Relaxed structures: amorphous SiO2/HfO2 with an oxide layer of 75% Ho and 25% Ga

Each slab has the added oxide between SiO2 below and HfO2 above. Learned potentials melted, quenched and relaxed it. DFT then relaxed only its middle, for up to 12 steps.

A slab (Ga2Hf24Ho6O108Si24), relaxed in r2SCAN:
164
Lattice="10.5 0 0 0 10.5 0 0 0 29" pbc="T T F"
O 2.996 5.014 5.056
O 5.246 6.572 5.397
O 5.366 3.873 5.457
Si 4.455 5.193 5.759
O 0.257 4.085 6.02
O 7.318 8.254 5.992
Si 1.819 4.564 6.124
O 7.016 1.911 6.196
O 10.146 8.079 6.345
Si 5.887 7.631 6.482
O 3.101 0.407 6.577
O 2.465 3.141 6.645
Si 5.922 2.995 6.717
O 4.772 8.794 6.734
O 1.563 6.036 6.787
Si 8.675 8.676 6.829
O 8.685 10.321 6.878
Si 8.118 1.306 7.23
Si 0.922 7.451 7.226
O 2.119 8.527 7.163
Si 3.167 1.871 7.325
O 9.255 2.443 7.341
Si 3.418 9.474 7.31
O 4.248 5.209 7.417
O 4.739 2.2 7.473
Si 10.026 3.853 7.474
O 6.521 4.073 7.808
O 9.201 5.213 7.874
O 6.17 6.789 7.855
Si 5.619 5.339 8.327
O 8.483 7.932 8.255
O 7.323 1.287 8.644
O 0.644 3.569 8.628
O 0.328 7.123 8.72
O 2.486 1.594 8.781
Si 9.276 6.598 8.773
O 3.622 9.763 8.913
Si 2.508 0.258 9.622
O 1.036 10.106 9.586
O 5.22 5.247 9.851
O 9.055 0.101 10.203
Si 7.523 0.656 10.161
Si 1.136 3.429 10.208
O 8.582 6.308 10.199
O 2.813 3.457 10.311
O 6.448 10.045 10.518
Si 0.06 0.393 10.628
O 0.541 1.945 10.667
O 3.925 7.42 10.892
O 3.071 0.455 11.102
Si 4.816 6.151 11.134
Ho 4.591 9.382 11.213
O 7.377 4.271 11.325
O 0.721 4.51 11.307
O 7.538 1.731 11.409
Si 7.728 5.831 11.474
O 5.193 2.776 11.566
Si 3.73 3.458 11.64
O 6.289 6.619 11.697
Si 6.743 2.977 12.028
O 3.98 5.068 12.075
O 0.436 10.267 12.09
O 8.541 6.023 12.821
O 2.883 2.888 12.88
O 8.843 8.625 13.081
Ho 2.224 0.839 13.175
Ho 1.694 5.134 13.183
O 3.814 9.668 13.242
Ga 9.719 10.285 13.468
O 0.394 6.775 13.616
Si 9.362 7.165 13.624
O 0.166 1.699 13.679
O 6.792 3.173 13.674
O 8.197 0.376 14.362
O 9.233 3.767 14.561
Ho 7.114 8.924 14.646
O 5.43 7.495 14.726
Si 0.009 2.807 14.817
O 3.063 5.785 14.787
Ga 4.045 8.698 14.757
Si 7.69 3.502 15.013
O 1.352 3.704 15.015
O 8.556 7.215 15.086
O 0.019 9.87 15.121
O 2.287 0.843 15.529
O 2.449 8.164 15.53
Ho 5.042 5.556 15.66
O 5.105 10.063 15.669
O 7.216 4.879 15.766
Hf 9.023 0.515 16.234
O 7.683 2.345 16.168
O 10.447 2.109 16.306
O 0.179 6.066 16.416
Hf 1.553 9.655 16.437
Hf 2.16 6.13 16.546
O 7.781 9.431 16.582
Hf 2.188 2.561 16.686
O 3.523 4.129 16.737
Hf 8.845 6.17 16.805
Si 4.716 0.199 17.109
O 4.05 6.605 17.28
O 3.93 1.622 17.407
O 3.409 9.759 17.635
O 10.429 9.955 17.626
O 5.956 0.238 18.139
O 9.061 4.527 18.073
O 8.915 7.643 18.147
O 1.725 7.721 18.087
O 8.482 0.899 18.237
Ho 7.572 2.94 18.343
O 5.83 4.138 18.326
O 1.716 4.498 18.258
O 1.422 1.701 18.436
Hf 7.458 9.328 18.529
O 5.981 8.056 18.636
Hf 4.004 4.325 18.845
Hf 4.056 7.858 18.924
Hf 10.246 0.758 19.312
Hf 0.151 8.137 19.285
Hf 2.973 0.722 19.439
Hf 0.09 4.412 19.384
O 1.258 9.938 19.778
O 3.768 2.596 19.87
O 9.597 2.668 19.861
O 3.957 6.082 19.858
O 10.277 6.235 19.931
O 9.15 9.557 19.892
O 4.026 9.628 19.978
O 2.569 0.905 21.542
O 7.82 0.905 21.531
O 2.571 4.384 21.54
O 7.821 4.383 21.532
O 2.583 7.894 21.537
O 7.834 7.894 21.527
O 5.098 0.896 21.736
O 10.35 0.896 21.737
O 5.099 4.389 21.736
O 10.351 4.389 21.738
O 5.109 7.893 21.724
O 10.361 7.892 21.728
Hf 3.982 2.643 22.028
Hf 9.234 2.642 22.021
Hf 3.994 6.142 22.018
Hf 9.247 6.14 22.014
Hf 3.994 9.643 22.02
Hf 9.246 9.643 22.012
Hf 1.324 0.893 23.128
Hf 6.577 0.894 23.12
Hf 1.326 4.389 23.127
Hf 6.577 4.389 23.12
Hf 1.332 7.891 23.121
Hf 6.584 7.892 23.112
O 2.62 2.644 23.509
O 5.429 2.643 23.549
O 7.871 2.643 23.5
O 0.187 6.145 23.545
O 2.628 6.141 23.491
O 5.439 6.147 23.541
O 7.879 6.141 23.483
O 0.186 9.639 23.544
O 2.628 9.645 23.492
O 5.44 9.64 23.542
O 7.879 9.645 23.481
O 0.176 2.642 23.55

A slab (Ga2Hf24Ho6O108Si24), relaxed in r2SCAN:
164
Lattice="10.5 0 0 0 10.5 0 0 0 29" pbc="T T F"
O 10.183 8.895 5.265
O 0.717 1.18 5.488
O 9.416 6.224 5.536
O 10.373 3.712 5.614
O 7.665 4.291 5.886
O 4.187 0.811 5.983
O 5.076 3.48 6.028
Si 9.2 7.764 6.031
Si 0.645 10.102 5.96
O 7.568 8.087 6.085
O 2.205 9.547 6.116
O 2.51 2.918 6.165
Si 9.216 4.729 6.19
Si 0.905 2.618 6.291
O 4.89 8.663 6.438
Si 3.995 2.358 6.557
Si 6.223 4.49 6.634
O 5.842 6.102 6.595
Si 3.746 9.859 6.657
Si 6.169 7.696 6.894
O 10.27 10.38 7.293
O 9.73 7.758 7.566
O 9.373 4.705 7.82
O 0.59 2.769 7.911
O 4.166 2.169 8.177
O 6.368 3.982 8.162
Si 9.988 9.17 8.307
O 3.679 10.112 8.277
O 6.127 0.39 8.459
O 6.428 7.874 8.517
Si 10.389 3.931 8.833
Si 4.596 0.791 8.94
O 0.977 9.071 8.928
O 8.571 9.499 8.984
Si 7.451 0.061 9.415
O 8.186 1.484 9.39
O 0.921 5.017 9.49
Si 5.873 4.223 9.653
O 4.285 3.974 9.755
O 6.061 5.73 10.037
Si 6.356 7.276 10.035
O 9.532 3.48 10.12
Si 8.256 2.603 10.523
Si 1.057 8.781 10.522
O 4.605 1.039 10.586
O 2.078 2.533 10.629
O 6.812 3.325 10.635
O 1.726 7.33 10.58
O 7.826 7.393 10.681
Si 3.206 3.652 10.882
Si 1.296 5.82 10.864
O 5.205 7.926 10.978
O 10.014 8.787 10.999
O 7.378 9.966 10.972
O 2.644 5.073 11.423
Si 8.467 8.66 11.426
O 1.804 9.915 11.362
Ga 1.72 1.163 11.779
O 8.617 1.854 11.918
O 0.22 5.805 12.047
Si 4.545 1.59 12.185
O 4.129 3.199 12.161
Si 4.849 7.741 12.577
O 3.21 0.951 12.903
O 3.271 7.564 12.955
O 8.401 8.691 12.999
O 5.816 1.53 13.127
O 0.526 1.64 13.094
Si 9.56 2.326 13.152
O 9.572 3.906 13.251
O 5.519 6.472 13.346
O 5.292 9.105 13.354
Si 0.13 5.132 13.548
Ho 7.13 10.306 13.477
Ho 3.637 5.134 13.749
O 1.55 4.541 14.036
Ho 2.934 9.422 14.133
O 8.723 1.723 14.431
O 9.982 6.17 14.577
O 4.059 3.416 15.192
Ho 2.036 1.827 15.342
O 3.876 0.724 15.506
Ho 5.577 7.389 15.518
O 1.247 10.073 15.483
O 6.854 10.463 15.508
Ho 5.676 1.999 15.556
O 4.019 5.922 15.644
Si 8.739 2.63 15.827
O 7.569 3.737 15.773
Ga 9.212 7.094 15.848
O 3.971 8.706 15.777
O 10.2 3.218 15.97
O 7.683 8.013 16.047
O 2.09 3.313 16.875
Hf 3.783 4.462 17.029
O 8.301 1.687 17.052
O 10.38 7.803 17.062
Hf 3.968 10.07 17.227
O 9.132 5.58 17.351
O 5.966 6.008 17.392
Hf 7.375 9.894 17.366
O 2.177 0.792 17.458
O 5.687 0.801 17.473
O 5.594 3.391 17.497
Hf 0.475 4.519 17.526
O 2.126 5.694 17.549
Hf 0.767 9.653 17.549
Hf 7.32 4.568 17.754
O 5.54 8.777 17.803
O 9.376 10.222 17.828
O 2.613 8.754 18.066
O 0.297 3.008 18.778
O 7.749 8.312 18.846
Hf 9.229 1.535 18.976
O 3.618 3.493 19.032
Hf 2.143 7.075 19.025
Hf 5.949 7.217 19.018
Hf 9.414 7.215 18.972
Hf 2.253 2.01 19.074
Hf 5.787 1.999 19.061
O 7.634 3.109 19.115
O 7.364 0.582 19.417
O 3.999 0.723 19.434
O 0.413 5.743 19.428
O 4.047 6.443 19.398
O 0.478 8.358 19.367
O 0.524 0.594 19.507
O 7.473 5.82 19.474
O 2.224 1.756 21.129
O 5.723 1.753 21.129
O 9.229 1.758 21.13
O 2.222 7.005 21.127
O 5.726 7.002 21.125
O 9.234 7.008 21.128
O 2.22 4.478 21.325
O 5.722 4.475 21.322
O 9.224 4.478 21.322
O 2.225 9.728 21.328
O 5.724 9.726 21.323
O 9.226 9.728 21.327
Hf 0.475 0.343 21.615
Hf 3.973 0.342 21.614
Hf 7.473 0.34 21.614
Hf 0.473 5.595 21.611
Hf 3.971 5.59 21.607
Hf 7.472 5.59 21.61
Hf 2.22 3.005 22.714
Hf 5.72 3.004 22.714
Hf 9.223 3.007 22.714
Hf 2.224 8.254 22.714
Hf 5.724 8.252 22.712
Hf 9.226 8.256 22.716
O 0.473 1.714 23.087
O 3.972 1.708 23.087
O 7.469 1.709 23.085
O 3.972 4.15 23.135
O 0.469 4.156 23.14
O 7.472 4.151 23.136
O 0.473 6.961 23.088
O 3.975 6.957 23.081
O 7.474 6.959 23.081
O 0.476 9.404 23.144
O 3.975 9.399 23.139
O 7.472 9.4 23.14

A slab (Ga2Hf24Ho6O108Si24), relaxed in r2SCAN:
164
Lattice="10.5 0 0 0 10.5 0 0 0 29" pbc="T T F"
O 1.71 0.561 5.279
O 2.025 3.406 5.407
O 8.828 3.955 5.718
O 2.77 6.049 5.669
O 9.518 6.581 5.659
O 4.935 7.755 5.782
O 2.35 8.626 5.787
O 10.242 9.147 5.753
Si 1.447 2 6
O 10.325 1.927 6.123
Si 1.227 9.735 6.122
O 7.623 1.511 6.228
Si 3.375 7.465 6.237
O 7.717 8.217 6.333
Si 2.111 4.739 6.383
Si 9.323 7.994 6.441
Si 8.882 2.516 6.495
Si 9.522 5.212 6.501
Si 6.15 8.318 6.753
O 5.924 9.937 6.846
O 0.576 4.932 6.881
Si 6.875 0.625 7.394
O 2.175 1.933 7.457
O 3.033 4.495 7.678
O 1.116 10.161 7.712
O 8.635 5.38 7.869
O 3.365 7.484 7.863
O 9.944 7.774 7.947
O 8.842 2.826 8.092
O 5.944 7.46 8.133
O 8.086 10.448 8.239
O 5.98 1.523 8.386
Si 1.67 0.915 8.61
Si 8.258 4.146 8.844
Si 4.543 7.228 8.952
O 6.67 3.954 9.067
Si 3.327 4.444 9.248
O 2.962 0.185 9.336
O 4.173 3.097 9.317
Si 5.715 2.72 9.436
Si 10.02 8.014 9.536
O 0.89 1.747 9.703
O 4.216 5.779 9.657
O 9.967 9.626 9.838
Si 8.558 10.423 9.819
O 0.908 7.456 10.12
O 4.237 8.31 10.108
O 2.03 4.14 10.215
O 8.771 7.393 10.347
O 8.771 4.308 10.386
Si 3.527 9.744 10.528
O 8.86 1.335 10.575
O 7.482 9.62 10.708
Si 1.613 2.666 10.83
O 5.907 2.555 11.024
O 6.372 7.247 11.345
Si 7.682 8.114 11.359
O 2.286 9.255 11.449
O 4.638 10.458 11.42
Si 1.467 7.86 11.613
O 2.76 2.031 11.675
O 0.332 2.866 11.824
Si 9.51 1.85 11.967
Si 8.388 4.414 11.988
O 2.335 6.591 12.098
Si 5.553 3.577 12.284
O 4.289 4.558 12.337
Ho 4.557 6.742 12.254
O 6.817 4.627 12.358
Ga 4.039 1.163 12.592
O 8.548 2.914 12.69
O 9.434 5.43 12.656
O 0.316 8.15 12.674
O 8.274 8.318 12.883
O 9.753 0.698 13.069
Ho 1.297 4.847 13.119
O 5.297 2.335 13.346
Ga 9.702 9.421 13.436
O 4.129 8.248 13.708
O 3.468 0.412 14.223
O 1.971 3.263 14.332
Hf 9.438 6.772 14.325
O 0.537 5.769 14.792
Si 3.826 9.319 14.832
O 9.951 8.696 15.104
Ho 6.024 1.5 15.306
O 8.019 6.006 15.281
Ho 9.346 1.741 15.427
O 7.821 0.181 15.516
O 0.867 0.857 15.513
Hf 2.518 1.911 15.539
O 7.518 2.938 15.64
O 5.132 9.792 15.698
O 2.799 8.914 16.032
O 4.457 2.897 16.052
Ho 0.694 9.541 16.788
Ho 7.898 4.634 16.897
O 9.815 3.194 17.102
O 2.233 3.058 17.276
O 2.822 0.569 17.379
O 9.515 0.644 17.392
Hf 4.122 4.292 17.438
O 5.798 5.442 17.381
O 2.523 5.596 17.418
O 9.77 5.8 17.435
Hf 7.768 9.995 17.416
O 5.99 0.796 17.469
Hf 4.419 9.795 17.653
Hf 0.752 4.45 17.764
O 9.092 8.577 17.783
O 6.332 8.637 17.997
O 1.027 8.118 18.509
O 4.044 8.127 18.687
O 7.715 3.061 18.796
Hf 9.544 1.935 18.914
O 4.371 2.997 18.913
Hf 5.899 6.865 18.865
Hf 9.671 7.09 18.896
Hf 2.428 1.736 18.976
Hf 2.515 6.915 18.979
Hf 6.114 1.934 19.092
O 0.731 3.097 19.278
O 7.771 6.173 19.296
O 7.781 0.494 19.387
O 0.809 0.562 19.402
O 4.304 0.442 19.46
O 0.799 5.713 19.472
O 4.261 5.681 19.459
O 2.529 1.666 21.081
O 6.029 1.673 21.086
O 9.523 1.67 21.075
O 2.538 6.914 21.076
O 6.045 6.921 21.08
O 9.528 6.916 21.071
O 2.534 4.387 21.277
O 6.033 4.394 21.283
O 9.533 4.388 21.272
O 2.536 9.639 21.268
O 6.034 9.643 21.275
O 9.531 9.642 21.265
Hf 0.782 0.254 21.554
Hf 4.285 0.257 21.566
Hf 7.782 0.261 21.56
Hf 0.783 5.5 21.558
Hf 4.285 5.505 21.565
Hf 7.787 5.509 21.562
Hf 2.53 2.916 22.668
Hf 6.031 2.923 22.672
Hf 9.53 2.917 22.664
Hf 2.536 8.168 22.659
Hf 6.039 8.171 22.665
Hf 9.534 8.17 22.655
O 0.775 1.62 23.029
O 4.277 1.623 23.042
O 7.782 1.628 23.038
O 0.784 6.873 23.024
O 4.289 6.874 23.035
O 7.794 6.877 23.037
O 0.781 4.064 23.092
O 4.278 4.066 23.097
O 7.783 4.071 23.093
O 0.785 9.314 23.079
O 4.284 9.314 23.089
O 7.787 9.321 23.086

A slab (Ga2Hf24Ho6O108Si24), relaxed in r2SCAN:
164
Lattice="10.5 0 0 0 10.5 0 0 0 29" pbc="T T F"
O 8.546 9.016 5.203
O 9.991 1.163 5.4
O 8.214 6.169 5.432
O 1.482 3.083 5.828
O 9.409 3.753 5.845
O 6.736 4.058 6.028
Si 7.879 7.685 5.966
Si 9.007 10.452 5.954
O 2.165 5.665 6.112
O 6.249 7.796 6.121
O 7.59 0.715 6.171
Si 10.462 2.546 6.189
Si 8.198 4.75 6.275
O 4.088 3.887 6.449
O 3.49 7.952 6.415
Si 2.477 4.132 6.596
O 5.176 10.099 6.637
Si 4.969 8.501 6.859
Si 2.273 7.023 7.01
Si 5.566 3.624 7.077
O 0.841 7.789 7.059
Si 6.334 0.602 7.189
O 9.816 9.944 7.279
O 5.664 2.043 7.389
O 8.616 7.689 7.404
O 10.492 2.224 7.771
Si 10.016 8.405 7.78
O 8.33 4.993 7.892
O 2.137 4.033 8.181
O 4.992 8.235 8.448
O 5.89 4.426 8.476
O 2.608 6.528 8.535
O 6.987 0.029 8.554
O 1.175 0.292 9.1
Si 0.239 1.62 9.24
Si 7.31 4.896 9.156
O 0.007 8.466 9.31
Si 2.062 5.189 9.37
O 9.2 1.312 9.75
O 7.085 6.367 9.788
Si 7.802 0.481 9.903
Si 4.274 8.502 9.897
Si 1.174 9.427 9.944
O 2.653 8.775 9.958
O 0.666 5.667 10.138
O 1.115 2.494 10.313
O 7.774 3.879 10.319
O 2.924 4.423 10.523
O 3.829 1.892 10.633
O 4.891 9.859 10.568
O 6.597 1.295 10.658
O 4.713 7.182 10.749
O 8.256 9.662 10.768
Si 5.036 0.908 11.11
Si 2.569 2.905 11.064
Si 6.226 6.661 11.137
O 0.483 9.819 11.389
Si 10.453 6.092 11.577
O 9.776 7.56 11.636
Si 9.504 9.149 11.778
Si 7.804 4.333 11.9
O 9.243 5.102 11.998
O 6.367 5.224 11.997
O 6.842 7.634 12.195
O 2.321 2.845 12.635
O 5.225 0.81 12.693
O 1.118 6.05 12.701
Ho 6.734 9.595 13.002
O 7.729 3.277 13.081
O 9.015 9.691 13.192
O 2.578 9.955 13.467
Ho 1.363 1.279 13.646
O 3.4 7.159 13.659
Si 1.897 6.45 14.043
Ho 6.111 2.29 14.118
Ho 5.746 6.205 14.301
Si 2.908 8.667 14.314
O 9.917 1.715 14.473
O 4.743 4.007 14.564
O 6.094 8.304 14.561
O 7.018 0.273 14.71
O 1.439 7.912 14.687
O 7.781 5.741 14.846
O 2.023 5.218 15.074
Ga 3.076 3.691 15.295
Hf 8.937 0.18 15.369
O 2.25 2.044 15.386
Ho 9.058 3.847 15.362
O 9.542 8.754 15.64
Ga 8.892 7.036 15.662
O 3.719 8.947 15.668
O 7.409 2.474 15.783
O 10.312 5.892 15.901
O 5.372 6.652 16.423
Hf 5.591 8.866 16.4
O 0.045 0.44 16.834
Ho 1.243 9.014 16.941
O 0.132 3.512 17.024
O 5.336 0.317 17.075
O 2.772 3.742 17.118
O 7.999 0.276 17.236
O 7.847 7.202 17.241
O 8.14 4.188 17.344
Hf 1.281 5.313 17.251
O 2.239 7.082 17.336
O 2.568 0.197 17.402
O 5.554 3.692 17.408
Hf 1.437 1.913 17.456
Hf 6.584 1.875 17.611
Hf 6.532 5.503 17.672
O 4.932 8.639 18.342
O 10.331 8.844 18.556
O 10.329 5.606 18.679
Hf 3.989 0.082 18.762
Hf 9.271 0.14 18.781
Hf 4.006 3.698 18.825
Hf 9.351 3.728 18.839
Hf 3.593 7.161 18.845
Hf 9.009 7.341 18.909
O 5.051 1.868 19.045
O 10.394 1.905 18.951
O 5.005 5.608 18.994
O 2.558 2.097 19.21
O 7.858 2.055 19.209
O 2.488 5.324 19.234
O 2.62 8.949 19.328
O 7.769 5.592 19.363
O 7.924 9.02 19.369
O 3.732 0.229 20.934
O 8.984 0.232 20.943
O 3.73 3.733 20.936
O 8.981 3.735 20.943
O 3.732 7.232 20.934
O 8.983 7.23 20.941
O 1.204 0.236 21.134
O 6.456 0.238 21.133
O 1.202 3.736 21.131
O 6.455 3.738 21.134
O 1.205 7.235 21.133
O 6.457 7.238 21.135
Hf 2.318 1.987 21.418
Hf 7.57 1.987 21.425
Hf 2.319 5.486 21.419
Hf 7.571 5.487 21.427
Hf 2.32 8.986 21.419
Hf 7.572 8.987 21.426
Hf 4.983 0.235 22.519
Hf 10.236 0.236 22.526
Hf 4.983 3.736 22.52
Hf 10.236 3.735 22.525
Hf 4.983 7.236 22.52
Hf 10.236 7.235 22.525
O 0.881 1.987 22.947
O 3.688 1.984 22.889
O 6.129 1.986 22.947
O 8.94 1.987 22.898
O 0.883 5.485 22.945
O 3.69 5.487 22.89
O 6.13 5.486 22.948
O 8.941 5.488 22.901
O 0.882 8.987 22.945
O 3.69 8.984 22.892
O 6.13 8.988 22.947
O 8.942 8.983 22.9

A slab (Ga2Hf24Ho6O108Si24), relaxed in r2SCAN:
164
Lattice="10.5 0 0 0 10.5 0 0 0 29" pbc="T T F"
O 1.194 2.421 5.118
O 9.444 0.815 5.477
O 3.773 2.955 5.543
O 1.853 4.984 5.5
O 1.628 7.661 5.596
Si 2.246 3.444 5.835
O 3.962 6.274 5.822
O 5.391 8.342 5.752
O 7.312 9.922 5.776
O 5.031 0.62 5.892
Si 0.433 1.247 5.939
O 1.341 10.381 5.896
O 9.752 8.802 6.066
Si 2.404 6.354 6.19
O 6.418 5.698 6.323
Si 0.856 8.887 6.334
Si 8.786 10.09 6.329
Si 4.861 2.137 6.45
Si 5.823 9.786 6.365
O 6.269 3.005 6.462
Si 5.295 6.881 6.465
Si 6.443 4.4 7.315
O 0.125 1.775 7.443
O 2.088 3.343 7.434
O 2.34 6.485 7.82
O 1.108 8.76 7.931
O 8.699 10.322 7.944
O 4.353 1.982 8.001
O 5.719 9.681 7.994
O 5.27 7.155 8.067
O 5.158 4.375 8.31
O 7.704 4.504 8.346
Si 0.986 2.712 8.423
Si 1.553 7.498 8.833
Si 5.941 8.342 8.923
O 0.121 3.906 9.07
Si 4.747 3.039 9.169
O 7.533 8.339 9.263
Si 8.981 4.069 9.355
O 0.12 6.9 9.377
Si 8.344 9.773 9.42
O 1.459 1.751 9.604
O 8.628 2.598 9.9
O 6.031 2.594 10.021
O 7.345 0.336 10.118
O 3.566 0.389 10.223
O 2.431 7.72 10.162
O 5.082 8.6 10.249
O 3.546 3.073 10.255
O 9.598 9.656 10.445
Si 2.692 1.708 10.639
Si 7.344 1.877 10.568
O 9.055 5.157 10.568
Si 10.065 6.395 10.819
Si 4.322 9.754 11.066
O 0.944 6.246 11.731
O 9.194 7.46 11.688
Si 2.101 7.703 11.775
Si 9.777 8.969 11.928
O 5.381 0.049 12.004
O 2.149 1.636 12.138
O 7.509 2.079 12.143
O 3.298 8.998 12.073
O 0.906 8.817 12.199
O 2.648 7.066 13.224
O 9.176 9.716 13.185
Ho 0.665 2.219 13.533
O 6.428 8.558 13.471
Si 5.803 10.02 13.457
Si 7.459 2.157 13.754
Ga 1.321 5.879 13.769
O 1.062 4.161 13.958
Ho 2.389 9.37 14.114
O 6.775 0.652 14.199
O 9.001 1.996 14.286
O 6.612 3.409 14.262
O 4.486 10.125 14.441
O 0.379 7.156 14.704
O 0.92 0.388 14.764
Ho 6.991 7.47 15.118
Ho 9.348 10.475 15.189
O 5.164 6.351 15.507
Ho 5.28 3.646 15.95
O 3.024 8.31 15.935
O 3.978 1.919 15.982
O 2.724 5.615 16.102
Si 3.762 6.857 16.132
Hf 5.31 0.406 16.222
O 8.884 8.395 16.201
O 6.418 9.122 16.249
Ga 10.355 7.212 16.383
O 6.626 1.895 16.459
O 8.909 0.272 17.554
O 9.463 6.27 17.657
O 3.924 10.37 17.7
Ho 2.615 1.851 17.821
O 3.853 3.764 17.821
O 3.943 7.046 17.803
O 1.214 7.264 17.789
O 1.245 3.651 17.944
O 6.41 3.927 17.912
O 1.284 10.424 17.862
O 8.946 3.555 18.001
O 6.829 7.026 17.977
Hf 7.668 9.008 17.978
O 6.437 0.149 18.19
Hf 7.732 1.918 18.204
Hf 2.529 5.229 18.167
Hf 2.565 8.848 18.172
Hf 7.907 5.27 18.465
O 9.303 8.738 19.23
Hf 10.441 0.071 19.372
O 4.051 1.819 19.508
Hf 10.427 3.465 19.468
Hf 5.094 3.636 19.489
Hf 10.434 7.007 19.486
Hf 5.273 7.074 19.468
Hf 5.023 0.043 19.57
O 9.271 1.713 19.653
O 3.993 5.403 19.698
O 3.968 8.771 19.677
O 1.259 1.793 19.869
O 6.574 2.036 19.902
O 1.3 5.418 19.859
O 1.297 8.791 19.903
O 6.539 8.802 19.88
O 9.241 5.322 19.954
O 6.517 5.377 19.995
O 0.147 0.099 21.582
O 5.397 0.096 21.583
O 0.148 3.597 21.584
O 5.398 3.596 21.585
O 0.147 7.099 21.582
O 5.397 7.099 21.584
O 2.675 0.09 21.779
O 7.925 0.09 21.779
O 2.676 3.59 21.78
O 7.926 3.591 21.78
O 2.675 7.089 21.779
O 7.926 7.089 21.782
Hf 1.562 1.84 22.068
Hf 6.812 1.839 22.067
Hf 1.563 5.34 22.068
Hf 6.813 5.341 22.069
Hf 1.563 8.84 22.066
Hf 6.813 8.84 22.068
Hf 4.149 0.088 23.168
Hf 9.399 0.09 23.168
Hf 4.148 3.589 23.17
Hf 9.399 3.591 23.169
Hf 4.148 7.089 23.169
Hf 9.399 7.09 23.168
O 0.194 1.845 23.541
O 5.444 1.842 23.54
O 0.194 5.345 23.538
O 5.443 5.344 23.541
O 0.194 8.845 23.538
O 5.444 8.845 23.541
O 3.003 1.839 23.594
O 8.254 1.84 23.592
O 3.002 5.339 23.594
O 8.253 5.34 23.596
O 3.003 8.838 23.592
O 8.254 8.84 23.593

A slab (Ga2Hf24Ho6O108Si24), relaxed in r2SCAN:
164
Lattice="10.5 0 0 0 10.5 0 0 0 29" pbc="T T F"
O 4.05 3.231 5.281
O 6.595 4.036 5.353
O 1.349 4.02 5.533
O 7.47 6.649 5.544
O 6.12 1.372 5.69
O 5.039 7.69 5.699
O 3.249 5.728 5.764
Si 5.555 2.891 5.865
O 6.96 9.418 5.901
Si 2.902 4.169 6.013
O 9.084 4.483 5.952
Si 7.578 5.099 6.118
Si 6.583 7.89 6.18
O 8.576 0.774 6.372
Si 0.034 3.964 6.518
Si 3.808 7.034 6.528
Si 7.029 0.372 6.627
O 2.605 8.134 6.637
O 0.008 2.388 6.905
O 0.534 10.145 6.87
Si 9.966 0.881 7.182
O 5.448 2.96 7.472
Si 1.488 8.949 7.523
O 2.979 3.756 7.605
O 0.316 5.029 7.709
O 6.995 5.216 7.653
O 6.71 7.757 7.804
O 4.504 6.445 7.902
O 0.514 7.755 8.079
O 6.599 0.377 8.251
Si 4.164 3.02 8.429
Si 6.077 6.374 8.371
O 2.411 9.719 8.609
O 9.461 0.794 8.712
Si 0.559 6.25 8.72
O 3.743 1.508 8.837
O 2.072 6.108 9.284
Si 7.9 0.617 9.378
Si 3.421 0.091 9.534
O 4.266 3.782 9.831
O 9.961 6.25 9.895
O 6.072 6.136 9.988
O 4.713 9.825 10.053
O 7.834 2.056 10.207
O 7.805 9.966 10.491
Si 2.218 6.71 10.786
O 2.513 0.45 10.924
O 9.791 3.865 10.919
O 1.707 8.191 10.869
Si 10.177 5.405 11.263
O 3.706 6.293 11.316
Si 8.777 2.663 11.384
Si 5.315 5.932 11.413
O 1.307 5.553 11.601
Ho 3.252 3.853 11.691
Ho 6.017 9.469 11.651
Ho 0.619 9.783 11.743
O 9.834 1.59 12.036
O 5.259 4.595 12.334
O 5.975 7.164 12.294
O 9.256 6.008 12.405
Si 3.207 0.559 12.488
O 4.11 1.908 12.52
O 7.773 3.337 12.517
O 3.989 9.667 12.752
O 1.721 0.592 13.214
O 1.779 3.346 13.174
O 0.953 8.435 13.325
O 6.651 0.561 13.354
Ga 8.443 4.845 13.518
O 7.342 8.646 13.639
Hf 0.432 2.203 13.716
Ho 5.959 2.643 13.734
Si 6.465 7.254 13.909
O 9.191 0.084 14.19
Si 7.613 10.139 14.277
O 9.709 3.859 14.402
O 7.223 5.911 14.374
O 5.21 7.598 14.822
Si 0.628 8.165 14.844
Ho 3.445 8.745 14.836
O 3.973 0.311 15.018
O 9.588 7.76 15.173
O 7.321 2.908 15.406
O 1.707 7.18 15.536
O 0.981 9.623 15.632
O 0.26 1.85 15.754
O 4.855 2.62 15.928
O 7.47 10.12 15.908
Ga 9.069 3.326 16.084
Hf 9.581 0.214 16.195
Si 4.215 1.182 16.289
Si 9.123 7.684 16.738
O 7.509 7.782 16.868
O 3.5 8.971 17.108
O 10.447 3.95 17.223
O 5.423 0.655 17.345
O 2.905 1.15 17.341
O 8.484 1.635 17.256
Hf 6.481 2.793 17.43
O 7.939 4.268 17.428
Ho 1.276 5.86 17.447
O 9.478 6.295 17.389
O 9.796 8.996 17.404
O 2.561 4.045 17.527
Hf 1.56 9.489 17.657
O 5.456 4.632 17.816
Hf 6.901 6.03 17.83
Hf 6.402 9.354 17.84
Hf 1.219 2.52 17.902
O 0.29 0.603 18.06
O 5.518 7.47 18.253
O 1.67 7.747 18.425
O 5.085 2.496 19.035
Hf 3.842 4.156 19.048
Hf 9.379 4.564 19.141
Hf 3.7 7.985 19.052
O 7.738 9.961 19.127
Hf 4.015 0.814 19.215
Hf 9.015 1.143 19.208
O 3.297 6.041 19.346
O 10.334 2.698 19.411
O 0.468 5.52 19.389
O 5.072 9.625 19.399
O 7.664 2.567 19.519
O 2.493 9.834 19.526
O 2.531 2.499 19.579
O 7.696 5.897 19.564
O 3.669 0.844 21.237
O 8.917 0.845 21.231
O 3.666 4.34 21.238
O 8.915 4.341 21.233
O 3.664 7.838 21.232
O 8.913 7.84 21.226
O 1.139 0.843 21.431
O 6.386 0.839 21.428
O 1.136 4.341 21.432
O 6.385 4.338 21.43
O 1.132 7.841 21.421
O 6.383 7.84 21.42
Hf 2.252 2.593 21.722
Hf 7.501 2.59 21.715
Hf 2.249 6.093 21.716
Hf 7.5 6.09 21.709
Hf 2.25 9.59 21.713
Hf 7.5 9.59 21.708
Hf 4.914 0.837 22.822
Hf 10.163 0.84 22.819
Hf 4.913 4.339 22.823
Hf 10.161 4.341 22.821
Hf 4.913 7.838 22.816
Hf 10.161 7.84 22.813
O 0.806 2.591 23.245
O 3.615 2.593 23.202
O 6.058 2.587 23.242
O 8.864 2.593 23.193
O 0.805 6.093 23.239
O 3.614 6.093 23.193
O 6.058 6.091 23.237
O 8.862 6.096 23.189
O 0.807 9.588 23.238
O 3.616 9.589 23.188
O 6.059 9.586 23.238
O 8.865 9.591 23.183
